Relaxed structures: P3121 GeO2(10-10) on P63/mmc InGaO3(0001)

2 cells of GeO2(10-10) on 6 of InGaO3(0001), with [0001] along [01-10]; the film is strained by +1.8% and +1.1% in the plane and −0.7% along its normal. The learned potential PET-MAD placed the film on the substrate, for up to three pairs of terminations. DFT then relaxed up to 6 Å on each side of the interface, with the rest of the substrate held and the rest of the film rigid, and the same atoms of each slab alone.

The strained slab of P3121 GeO2(10-10) alone (30 Ge and 60 O atoms), relaxed in r2SCAN+rVV10:
90
Lattice="-4.9823 -2.8765 0 4.9823 -8.6296 0 0 0 33.6" pbc="T T F"
O 1.861 -6.975 7.006
O -1.303 -6.561 7.016
O -1.974 -3.738 7.015
O 0.658 -2.353 7.164
Ge -2.558 -5.35 7.514
O 3.158 -9.624 7.658
Ge 0.332 -6.335 7.788
Ge -0.939 -2.618 7.909
Ge 2.671 -8.042 8.16
O 0.427 -4.831 8.501
O 0.817 -7.913 8.98
O 4.096 -7.354 8.98
O -2.514 -5.538 9.236
O -1.43 -2.799 9.621
Ge -0.242 -8.944 10.037
Ge -2.465 -4.112 10.197
O -1.742 -8.185 10.479
O -4.161 -3.698 10.463
O 0.893 -9.117 11.392
O -1.712 -4.724 11.631
O 3.641 -8.268 11.741
O 1.145 -3.938 11.75
Ge 2.446 -5.063 12.011
Ge -0.022 -0.78 11.995
Ge 2.041 -8.195 12.451
Ge -0.45 -3.88 12.451
O 1.688 -6.505 12.708
O -0.804 -2.19 12.708
O -1.249 -7.385 13.043
O -3.74 -3.07 13.043
O 1.9 -8.992 13.999
O -0.591 -4.677 13.999
Ge 1.178 -10.551 14.353
Ge -1.313 -6.236 14.353
O -0.531 -10.4 14.706
O -3.022 -6.086 14.706
O -0.358 -6.879 15.666
O -2.849 -2.564 15.666
O 2.407 -6.081 15.997
O -0.085 -1.766 15.997
Ge 3.687 -7.241 16.249
Ge 1.195 -2.927 16.249
Ge 0.796 -6.037 16.687
Ge -1.696 -1.723 16.687
O 2.933 -8.662 16.944
O 0.442 -4.347 16.944
O -0.003 -9.542 17.279
O -2.494 -5.228 17.279
O 0.655 -6.834 18.235
O -1.836 -2.52 18.235
Ge -0.067 -8.394 18.59
Ge -2.558 -4.079 18.59
O -1.777 -8.243 18.942
O -4.268 -3.928 18.942
O 0.888 -9.036 19.903
O -1.603 -4.721 19.903
O 3.652 -8.238 20.233
O 1.161 -3.924 20.233
Ge 2.441 -5.084 20.485
Ge -0.05 -0.769 20.485
Ge 2.041 -8.195 20.924
Ge -0.45 -3.88 20.924
O 1.688 -6.505 21.181
O -0.804 -2.19 21.181
O -1.249 -7.385 21.516
O -3.74 -3.07 21.516
O 1.89 -9.004 22.461
O -0.602 -4.689 22.461
Ge 1.085 -10.515 22.796
Ge -1.406 -6.2 22.796
O -0.66 -10.316 22.963
O -3.151 -6.001 22.963
O -0.667 -6.711 24.273
O 2.204 -6.025 24.322
O -3.158 -2.396 24.273
O -0.287 -1.71 24.322
Ge 3.575 -7.091 24.489
Ge 1.084 -2.777 24.489
O 2.919 -8.438 25.379
O 0.427 -4.123 25.379
O -0.181 -9.164 25.485
O -2.672 -4.849 25.485
Ge -0.633 -7.507 25.828
Ge 1.479 -5.43 25.824
Ge -3.124 -3.192 25.828
Ge -1.013 -1.115 25.824
O -2.147 -7.619 26.717
O 0.581 -6.628 26.723
O -4.638 -3.305 26.717
O -1.91 -2.313 26.723

The interface (18 Ga, 30 Ge, 18 In and 114 O atoms), relaxed in r2SCAN+rVV10:
180
Lattice="-4.9823 -2.8765 0 4.9823 -8.6296 0 0 0 53.76" pbc="T T F"
O 1.264 -8.862 6.841
O -0.396 -5.986 6.841
O -2.057 -3.109 6.841
Ga 0.373 -7.459 7.541
Ga -1.288 -4.582 7.541
Ga -2.949 -1.706 7.541
O 0.043 -7.645 9.323
O -1.617 -4.769 9.323
O -3.278 -1.892 9.323
O 3.28 -7.694 9.405
O 1.619 -4.818 9.405
O -0.042 -1.941 9.405
In 3.279 -5.777 10.361
In 1.618 -2.9 10.361
In -0.042 -0.024 10.361
In 1.691 -8.611 10.517
In 0.03 -5.734 10.517
In -1.631 -2.858 10.517
O 0.01 -9.581 11.448
O -1.651 -6.705 11.448
O -3.312 -3.828 11.448
O 3.31 -9.593 11.524
O 1.65 -6.716 11.524
O -0.011 -3.84 11.524
Ga 0 -9.588 13.442
O 1.661 -8.629 13.442
Ga -1.661 -6.712 13.442
Ga 1.661 -6.712 13.442
O 0 -5.753 13.442
O 3.321 -5.753 13.442
Ga -3.322 -3.835 13.442
Ga 0 -3.835 13.442
O -1.661 -2.876 13.442
O 1.661 -2.876 13.442
Ga -1.661 -0.959 13.442
O 0 0 13.442
O 0 -9.588 15.397
O -1.661 -6.712 15.397
O 1.661 -6.712 15.397
O -3.322 -3.835 15.397
O 0 -3.835 15.397
O -1.661 -0.959 15.397
In 1.661 -8.629 16.448
In 0 -5.753 16.448
In 3.321 -5.753 16.448
In -1.661 -2.876 16.448
In 1.661 -2.876 16.448
In 0 0 16.448
O 0 -7.671 17.5
O 3.322 -7.671 17.5
O -1.661 -4.794 17.5
O 1.661 -4.794 17.5
O -3.321 -1.918 17.5
O 0 -1.918 17.5
O 1.661 -8.629 19.455
Ga 0 -7.671 19.455
Ga 3.322 -7.671 19.455
O 0 -5.753 19.455
O 3.321 -5.753 19.455
Ga -1.661 -4.794 19.455
Ga 1.661 -4.794 19.455
O -1.661 -2.876 19.455
O 1.661 -2.876 19.455
Ga -3.321 -1.918 19.455
Ga 0 -1.918 19.455
O 0 0 19.455
O 3.327 -7.662 21.357
O 1.611 -4.809 21.377
O -3.348 -1.938 21.409
O 0.044 -1.906 21.374
O 0.076 -7.599 21.48
O -1.704 -4.85 21.483
In -1.644 -8.605 22.189
In -0.02 -0.034 22.405
In 1.72 -8.613 22.509
In 1.617 -2.912 22.484
In -1.651 -2.85 22.46
In -0.024 -5.724 22.71
O 3.335 -9.561 23.421
O 0.007 -9.614 23.492
O -0.051 -3.763 23.463
O -1.841 -6.91 23.639
O 1.86 -6.594 23.559
O -3.367 -3.788 23.68
Ga 2.409 -5.294 24.925
Ga -0.049 -9.776 25.318
O 0.708 -5.263 25.501
Ga -3.357 -3.486 25.485
O 1.789 -10.135 25.714
O 4.661 -8.81 25.826
O -1.13 -8.544 25.972
O -2.006 -4.286 26.346
Ge 3.082 -9.246 26.625
Ge -0.302 -4.522 26.668
O 2.55 -7.647 27.088
O 0.48 -2.972 27.074
O -0.175 -5.665 27.997
O -2.083 -1.581 28.093
O -4.342 -3.484 28.339
Ge 3.244 -6.641 28.387
O 2.8 -4.953 28.396
O 0.037 -9.524 28.591
Ge 0.793 -2.324 28.674
Ge 1.367 -10.629 28.911
Ge -1.327 -6.432 29.036
O -2.62 -5.323 29.412
O -0.371 -3.089 29.719
O 2.407 -7.392 29.754
O -0.428 -6.788 30.483
O -3.044 -2.144 30.556
Ge 1.274 -6.742 30.915
Ge -1.338 -2.369 30.97
O 1.856 -5.136 31.304
O -0.581 -0.831 31.308
O 1.236 -7.846 32.266
O -1.255 -3.531 32.266
O -0.836 -9.841 32.596
O -3.328 -5.526 32.596
Ge 4.511 -8.653 32.848
Ge 2.02 -4.338 32.848
Ge -0.069 -8.424 33.286
Ge -2.56 -4.109 33.286
O -1.355 -7.273 33.544
O -3.847 -2.958 33.544
O 3.366 -9.485 33.879
O 0.875 -5.17 33.879
O 0.692 -8.7 34.835
O -1.799 -4.386 34.835
Ge 2.403 -8.855 35.189
Ge -0.088 -4.54 35.189
O 3.128 -7.299 35.541
O 0.637 -2.985 35.541
O 2.482 -10.003 36.502
O -0.009 -5.688 36.502
O -2.082 -7.684 36.832
O -4.573 -3.369 36.832
Ge 3.266 -6.496 37.085
Ge 0.774 -2.181 37.085
Ge 1.177 -10.581 37.523
Ge -1.314 -6.267 37.523
O -0.11 -9.43 37.78
O -2.601 -5.115 37.78
O 2.121 -7.327 38.115
O -0.371 -3.013 38.115
O -0.554 -6.543 39.071
O -3.045 -2.228 39.071
Ge 1.158 -6.698 39.425
Ge -1.333 -2.383 39.425
O 1.882 -5.142 39.778
O -0.609 -0.827 39.778
O 1.236 -7.846 40.739
O -1.255 -3.531 40.739
O -0.836 -9.841 41.069
O -3.328 -5.526 41.069
Ge 4.511 -8.653 41.321
Ge 2.02 -4.338 41.321
Ge -0.065 -8.433 41.737
Ge -2.556 -4.119 41.737
O -1.327 -7.256 41.972
O -3.818 -2.942 41.972
O 3.378 -9.295 42.486
O 0.887 -4.98 42.486
O 0.739 -8.831 43.242
O -1.752 -4.516 43.242
Ge 3.007 -8.561 44.023
Ge 0.516 -4.246 44.023
O 2.755 -6.837 44.078
O 0.263 -2.522 44.078
Ge 0.474 -9.655 44.79
O 4.764 -8.474 44.766
Ge -2.017 -5.341 44.79
O 2.273 -4.159 44.766
O 2.19 -9.643 45.139
O -0.301 -5.328 45.139
Ge 2.769 -5.892 45.661
Ge 0.278 -1.577 45.661
O -0.454 -8.624 45.82
O -2.945 -4.309 45.82
O 1.76 -6.265 46.889
O -0.732 -1.95 46.889

The strained slab of P3121 GeO2(10-10) alone (30 Ge and 60 O atoms), relaxed in r2SCAN+rVV10:
90
Lattice="-4.9823 -2.8765 0 4.9823 -8.6296 0 0 0 33.6" pbc="T T F"
O 0.331 -8.078 6.887
O 3.059 -7.087 6.884
O -2.16 -3.763 6.888
O 0.568 -2.772 6.884
Ge -1.026 -8.766 7.782
Ge 1.846 -7.969 7.777
Ge -3.517 -4.45 7.782
Ge -0.645 -3.654 7.776
O 2.295 -9.628 8.116
O -0.197 -5.313 8.115
O -2.081 -7.463 8.228
O -4.573 -3.149 8.228
Ge 1.069 -10.429 9.114
Ge -1.423 -6.113 9.114
O -0.3 -9.36 9.284
O 1.812 -7.181 9.336
O -2.792 -5.045 9.284
O -0.68 -2.867 9.337
O -0.675 -6.462 10.639
O -3.167 -2.149 10.64
Ge 1.07 -6.659 10.808
Ge -1.422 -2.345 10.808
O 1.865 -5.143 11.139
O -0.627 -0.829 11.139
O 1.231 -7.839 12.093
O -1.26 -3.524 12.093
O -0.842 -9.834 12.423
O -3.333 -5.519 12.423
Ge 4.506 -8.646 12.675
Ge 2.014 -4.331 12.675
Ge -0.074 -8.417 13.114
Ge -2.565 -4.102 13.114
O -1.361 -7.266 13.371
O -3.852 -2.951 13.371
O 3.361 -9.478 13.706
O 0.869 -5.163 13.706
O 0.687 -8.693 14.662
O -1.805 -4.379 14.662
Ge 2.398 -8.848 15.016
Ge -0.093 -4.533 15.016
O 3.122 -7.292 15.369
O 0.631 -2.977 15.369
O 2.477 -9.996 16.329
O -0.015 -5.681 16.329
O -2.087 -7.676 16.66
O -4.579 -3.362 16.66
Ge 3.26 -6.489 16.912
Ge 0.769 -2.174 16.912
Ge 1.171 -10.574 17.35
Ge -1.32 -6.259 17.35
O -0.115 -9.423 17.607
O -2.606 -5.108 17.607
O 2.115 -7.32 17.942
O -0.376 -3.006 17.942
O -0.559 -6.536 18.898
O -3.05 -2.221 18.898
Ge 1.152 -6.69 19.253
Ge -1.339 -2.376 19.253
O 1.877 -5.135 19.605
O -0.615 -0.82 19.605
O 1.231 -7.839 20.566
O -1.26 -3.524 20.566
O -0.842 -9.834 20.896
O -3.333 -5.519 20.896
Ge 4.506 -8.646 21.148
Ge 2.014 -4.331 21.148
Ge -0.07 -8.426 21.564
Ge -2.561 -4.112 21.564
O -1.332 -7.249 21.799
O -3.823 -2.934 21.799
O 3.373 -9.287 22.313
O 0.882 -4.973 22.313
O 0.734 -8.824 23.069
O -1.757 -4.509 23.069
Ge 3.001 -8.554 23.85
Ge 0.51 -4.239 23.85
O 2.749 -6.83 23.905
O 0.258 -2.515 23.905
Ge 0.468 -9.648 24.617
O 4.759 -8.467 24.593
Ge -2.023 -5.333 24.617
O 2.268 -4.152 24.593
O 2.185 -9.636 24.966
O -0.306 -5.321 24.966
Ge 2.764 -5.885 25.489
Ge 0.272 -1.57 25.489
O -0.46 -8.617 25.647
O -2.951 -4.302 25.647
O 1.754 -6.258 26.716
O -0.737 -1.943 26.716
